Relaxed surfaces of MoP2 (Cmc21)

Miller indices refer to the conventional cell with roughly a = 3.1 Å, b = 11.2 Å, c = 5.0 Å. A slab's termination, or an adsorbate's site, needn't be the most stable one. Unless it was free, the lattice is the bulk crystal's, which may come from another functional.

A (100) slab (12 Mo and 24 P atoms), relaxed in r2SCAN:
36
Lattice="5.0012 0 0 0 11.1975 0 0 0 24.0659" pbc="T T F"
P 3.723 5.362 7.02
P 0.565 6.507 7.282
Mo 1.084 8.596 8.236
P 3.638 8.669 8.517
P 1.232 10.919 8.558
Mo 2.412 6.472 8.842
P 4.327 0.833 8.932
P 0.748 2.458 8.987
Mo 4.886 4.609 9.006
Mo 2.314 1.067 10.361
P 3.361 3.344 10.389
P 1.748 4.764 10.501
P 4.252 6.388 10.485
P 0.809 7.897 10.507
Mo 4.836 10.15 10.547
P 4.217 0.786 12.036
Mo 2.361 6.635 11.99
P 3.309 8.952 12.008
P 1.716 10.411 12.03
P 0.809 2.246 12.058
Mo 4.862 4.562 12.076
Mo 2.335 1.048 13.518
P 3.309 3.301 13.559
P 1.751 4.81 13.581
P 4.249 6.434 13.565
P 0.861 7.853 13.677
Mo 4.815 10.131 13.705
Mo 2.386 6.589 15.06
P 3.249 8.74 15.079
P 1.827 10.365 15.134
Mo 4.913 4.726 15.224
P 3.732 0.278 15.508
P 1.137 2.528 15.549
Mo 3.584 2.602 15.83
P 3.066 4.69 16.784
P 1.222 5.835 17.046

A (100) slab with H added as an adsorbate (1 H, 24 Mo and 48 P atoms), relaxed in r2SCAN with the first 42 atoms held:
73
Lattice="10.0024 0 0 0 11.1975 0 0 0 24.0659" pbc="T T F"
P 3.723 5.362 5.77
P 8.724 5.362 5.77
P 0.565 6.507 6.032
P 5.566 6.507 6.032
Mo 1.084 8.596 6.986
Mo 6.085 8.596 6.986
P 3.638 8.669 7.267
P 8.639 8.669 7.267
P 1.232 10.919 7.308
P 6.233 10.919 7.308
Mo 2.412 6.472 7.592
Mo 7.413 6.472 7.592
P 4.327 0.833 7.682
P 9.328 0.833 7.682
P 0.748 2.458 7.737
P 5.749 2.458 7.737
Mo 4.886 4.609 7.756
Mo 9.888 4.609 7.756
Mo 2.314 1.067 9.111
Mo 7.315 1.067 9.111
P 3.361 3.344 9.139
P 8.362 3.344 9.139
P 4.252 6.388 9.235
P 9.253 6.388 9.235
P 1.748 4.764 9.251
P 6.75 4.764 9.251
P 0.809 7.897 9.257
P 5.81 7.897 9.257
Mo 4.836 10.15 9.297
Mo 9.837 10.15 9.297
Mo 2.361 6.635 10.74
Mo 7.362 6.635 10.74
P 4.217 0.786 10.786
P 9.218 0.786 10.786
P 0.809 2.246 10.808
P 5.81 2.246 10.808
Mo 4.862 4.562 10.826
Mo 9.863 4.562 10.826
P 3.309 8.952 10.758
P 8.31 8.952 10.758
P 1.716 10.411 10.78
P 6.717 10.411 10.78
Mo 2.328 1.052 12.253
Mo 7.336 1.062 12.335
P 3.317 3.301 12.292
P 8.294 3.316 12.347
P 1.748 4.795 12.329
P 6.749 4.841 12.347
P 4.251 6.447 12.297
P 9.256 6.435 12.344
P 0.882 7.831 12.429
P 5.856 7.876 12.407
Mo 4.784 10.132 12.421
Mo 9.89 10.138 12.42
Mo 2.386 6.544 13.829
Mo 7.378 6.666 13.805
P 1.961 10.298 13.843
Mo 9.882 4.655 13.949
Mo 4.889 4.757 13.95
P 3.343 8.654 13.899
P 8.256 8.867 13.913
P 6.709 10.432 13.886
P 9.44 0.602 14.054
P 3.775 0.283 14.249
P 1.122 2.477 14.19
P 6.138 2.53 14.28
Mo 3.627 2.601 14.554
Mo 8.499 2.584 14.667
H 6.496 10.765 15.248
P 8.033 4.77 15.515
P 3.061 4.637 15.561
P 6.174 5.902 15.749
P 1.195 5.755 15.791

A (100) slab with H added as an adsorbate (1 H, 24 Mo and 48 P atoms), relaxed in r2SCAN with the first 42 atoms held:
73
Lattice="10.0024 0 0 0 11.1975 0 0 0 24.0659" pbc="T T F"
P 3.723 5.362 5.77
P 8.724 5.362 5.77
P 0.565 6.507 6.032
P 5.566 6.507 6.032
Mo 1.084 8.596 6.986
Mo 6.085 8.596 6.986
P 3.638 8.669 7.267
P 8.639 8.669 7.267
P 1.232 10.919 7.308
P 6.233 10.919 7.308
Mo 2.412 6.472 7.592
Mo 7.413 6.472 7.592
P 4.327 0.833 7.682
P 9.328 0.833 7.682
P 0.748 2.458 7.737
P 5.749 2.458 7.737
Mo 4.886 4.609 7.756
Mo 9.888 4.609 7.756
Mo 2.314 1.067 9.111
Mo 7.315 1.067 9.111
P 3.361 3.344 9.139
P 8.362 3.344 9.139
P 4.252 6.388 9.235
P 9.253 6.388 9.235
P 1.748 4.764 9.251
P 6.75 4.764 9.251
P 0.809 7.897 9.257
P 5.81 7.897 9.257
Mo 4.836 10.15 9.297
Mo 9.837 10.15 9.297
Mo 2.361 6.635 10.74
Mo 7.362 6.635 10.74
P 4.217 0.786 10.786
P 9.218 0.786 10.786
P 0.809 2.246 10.808
P 5.81 2.246 10.808
Mo 4.862 4.562 10.826
Mo 9.863 4.562 10.826
P 3.309 8.952 10.758
P 8.31 8.952 10.758
P 1.716 10.411 10.78
P 6.717 10.411 10.78
Mo 7.327 1.047 12.262
Mo 2.326 1.053 12.285
P 3.321 3.302 12.313
P 8.302 3.304 12.307
P 1.759 4.817 12.326
P 6.758 4.821 12.323
P 4.251 6.433 12.325
P 9.268 6.431 12.317
P 0.866 7.863 12.424
P 5.866 7.851 12.436
Mo 9.815 10.136 12.449
Mo 4.812 10.129 12.453
Mo 2.388 6.598 13.808
Mo 7.412 6.587 13.807
P 8.254 8.741 13.82
P 3.24 8.75 13.834
P 1.819 10.377 13.917
P 6.82 10.355 13.889
Mo 9.92 4.709 13.979
Mo 4.952 4.781 14.006
P 8.707 0.281 14.249
P 1.026 2.458 14.151
P 3.754 0.272 14.253
P 6.097 2.526 14.293
Mo 3.64 2.605 14.562
Mo 8.523 2.602 14.578
H 1.865 2.156 15.384
P 3.094 4.708 15.511
P 8.079 4.713 15.545
P 1.25 5.805 15.811
P 6.251 5.881 15.816

A (100) slab with S added as an adsorbate (24 Mo, 48 P and 1 S atoms), relaxed in r2SCAN with the first 42 atoms held:
73
Lattice="10.0024 0 0 0 11.1975 0 0 0 24.0659" pbc="T T F"
P 3.723 5.362 5.77
P 8.724 5.362 5.77
P 0.565 6.507 6.032
P 5.566 6.507 6.032
Mo 1.084 8.596 6.986
Mo 6.085 8.596 6.986
P 3.638 8.669 7.267
P 8.639 8.669 7.267
P 1.232 10.919 7.308
P 6.233 10.919 7.308
Mo 2.412 6.472 7.592
Mo 7.413 6.472 7.592
P 4.327 0.833 7.682
P 9.328 0.833 7.682
P 0.748 2.458 7.737
P 5.749 2.458 7.737
Mo 4.886 4.609 7.756
Mo 9.888 4.609 7.756
Mo 2.314 1.067 9.111
Mo 7.315 1.067 9.111
P 3.361 3.344 9.139
P 8.362 3.344 9.139
P 4.252 6.388 9.235
P 9.253 6.388 9.235
P 1.748 4.764 9.251
P 6.75 4.764 9.251
P 0.809 7.897 9.257
P 5.81 7.897 9.257
Mo 4.836 10.15 9.297
Mo 9.837 10.15 9.297
Mo 2.361 6.635 10.74
Mo 7.362 6.635 10.74
P 4.217 0.786 10.786
P 9.218 0.786 10.786
P 0.809 2.246 10.808
P 5.81 2.246 10.808
Mo 4.862 4.562 10.826
Mo 9.863 4.562 10.826
P 3.309 8.952 10.758
P 8.31 8.952 10.758
P 1.716 10.411 10.78
P 6.717 10.411 10.78
Mo 2.326 1.037 12.264
Mo 7.324 1.055 12.288
P 3.324 3.281 12.289
P 8.301 3.328 12.328
P 1.784 4.806 12.309
P 4.249 6.427 12.333
P 9.247 6.423 12.322
P 6.744 4.821 12.352
P 0.842 7.849 12.399
P 5.885 7.846 12.38
Mo 4.82 10.13 12.445
Mo 9.814 10.136 12.44
Mo 2.347 6.584 13.797
P 3.216 8.749 13.772
P 8.236 8.772 13.819
Mo 9.939 4.656 13.881
Mo 7.375 6.581 13.857
P 1.792 10.364 13.917
P 6.804 10.394 13.958
Mo 4.964 4.847 14.084
P 8.756 0.344 14.224
P 1.131 2.474 14.219
P 3.699 0.255 14.26
P 6.092 2.531 14.307
Mo 3.579 2.589 14.541
Mo 8.583 2.656 14.625
P 2.964 4.61 15.485
S 5.615 6.935 15.486
P 1.195 5.812 15.801
P 6.487 5.085 15.908
P 8.685 4.748 15.986

A (100) slab with S added as an adsorbate (24 Mo, 48 P and 1 S atoms), relaxed in r2SCAN with the first 42 atoms held:
73
Lattice="10.0024 0 0 0 11.1975 0 0 0 24.0659" pbc="T T F"
P 3.723 5.362 5.77
P 8.724 5.362 5.77
P 0.565 6.507 6.032
P 5.566 6.507 6.032
Mo 1.084 8.596 6.986
Mo 6.085 8.596 6.986
P 3.638 8.669 7.267
P 8.639 8.669 7.267
P 1.232 10.919 7.308
P 6.233 10.919 7.308
Mo 2.412 6.472 7.592
Mo 7.413 6.472 7.592
P 4.327 0.833 7.682
P 9.328 0.833 7.682
P 0.748 2.458 7.737
P 5.749 2.458 7.737
Mo 4.886 4.609 7.756
Mo 9.888 4.609 7.756
Mo 2.314 1.067 9.111
Mo 7.315 1.067 9.111
P 3.361 3.344 9.139
P 8.362 3.344 9.139
P 4.252 6.388 9.235
P 9.253 6.388 9.235
P 1.748 4.764 9.251
P 6.75 4.764 9.251
P 0.809 7.897 9.257
P 5.81 7.897 9.257
Mo 4.836 10.15 9.297
Mo 9.837 10.15 9.297
Mo 2.361 6.635 10.74
Mo 7.362 6.635 10.74
P 4.217 0.786 10.786
P 9.218 0.786 10.786
P 0.809 2.246 10.808
P 5.81 2.246 10.808
Mo 4.862 4.562 10.826
Mo 9.863 4.562 10.826
P 3.309 8.952 10.758
P 8.31 8.952 10.758
P 1.716 10.411 10.78
P 6.717 10.411 10.78
Mo 2.332 1.03 12.3
Mo 7.319 1.049 12.273
P 8.326 3.3 12.317
P 1.791 4.777 12.323
P 6.757 4.81 12.331
P 4.262 6.435 12.313
P 9.242 6.412 12.345
P 3.397 3.317 12.385
P 0.837 7.855 12.422
P 5.863 7.865 12.412
Mo 4.829 10.15 12.443
Mo 9.797 10.134 12.443
Mo 2.389 6.602 13.769
Mo 7.345 6.584 13.828
P 8.243 8.737 13.834
P 3.23 8.771 13.796
Mo 4.876 4.686 13.945
P 1.806 10.405 13.919
P 6.836 10.372 13.895
Mo 9.957 4.693 13.971
P 3.737 0.334 14.217
P 6.079 2.529 14.221
P 8.748 0.279 14.257
P 1.195 2.51 14.356
Mo 8.638 2.601 14.575
Mo 3.671 2.482 15.194
P 3.033 4.828 15.43
P 8.104 4.655 15.554
P 6.271 5.748 15.833
P 1.206 5.923 15.788
S 4 2.156 17.253

A (100) slab (24 Mo and 48 P atoms), relaxed in r2SCAN with the first 42 atoms held:
72
Lattice="10.0024 0 0 0 11.1975 0 0 0 24.0659" pbc="T T F"
P 3.723 5.362 5.77
P 8.724 5.362 5.77
P 0.565 6.507 6.032
P 5.566 6.507 6.032
Mo 1.084 8.596 6.986
Mo 6.085 8.596 6.986
P 3.638 8.669 7.267
P 8.639 8.669 7.267
P 1.232 10.919 7.308
P 6.233 10.919 7.308
Mo 2.412 6.472 7.592
Mo 7.413 6.472 7.592
P 4.327 0.833 7.682
P 9.328 0.833 7.682
P 0.748 2.458 7.737
P 5.749 2.458 7.737
Mo 4.886 4.609 7.756
Mo 9.888 4.609 7.756
Mo 2.314 1.067 9.111
Mo 7.315 1.067 9.111
P 3.361 3.344 9.139
P 8.362 3.344 9.139
P 4.252 6.388 9.235
P 9.253 6.388 9.235
P 1.748 4.764 9.251
P 6.75 4.764 9.251
P 0.809 7.897 9.257
P 5.81 7.897 9.257
Mo 4.836 10.15 9.297
Mo 9.837 10.15 9.297
Mo 2.361 6.635 10.74
Mo 7.362 6.635 10.74
P 4.217 0.786 10.786
P 9.218 0.786 10.786
P 0.809 2.246 10.808
P 5.81 2.246 10.808
Mo 4.862 4.562 10.826
Mo 9.863 4.562 10.826
P 3.309 8.952 10.758
P 8.31 8.952 10.758
P 1.716 10.411 10.78
P 6.717 10.411 10.78
Mo 2.335 1.047 12.268
Mo 7.335 1.047 12.269
P 3.31 3.301 12.309
P 8.31 3.3 12.308
P 1.75 4.809 12.33
P 6.754 4.81 12.33
P 4.248 6.433 12.316
P 9.252 6.435 12.315
P 0.862 7.855 12.425
P 5.862 7.853 12.427
Mo 4.815 10.13 12.453
Mo 9.816 10.132 12.453
Mo 2.385 6.589 13.81
Mo 7.388 6.589 13.809
P 3.249 8.739 13.83
P 8.251 8.741 13.829
P 1.826 10.365 13.886
P 6.827 10.364 13.884
Mo 4.913 4.726 13.973
Mo 9.912 4.727 13.973
P 3.733 0.278 14.257
P 8.733 0.278 14.258
P 1.137 2.526 14.294
P 6.139 2.528 14.302
Mo 3.584 2.602 14.579
Mo 8.585 2.601 14.578
P 3.066 4.691 15.533
P 8.064 4.69 15.531
P 1.221 5.833 15.796
P 6.223 5.839 15.796
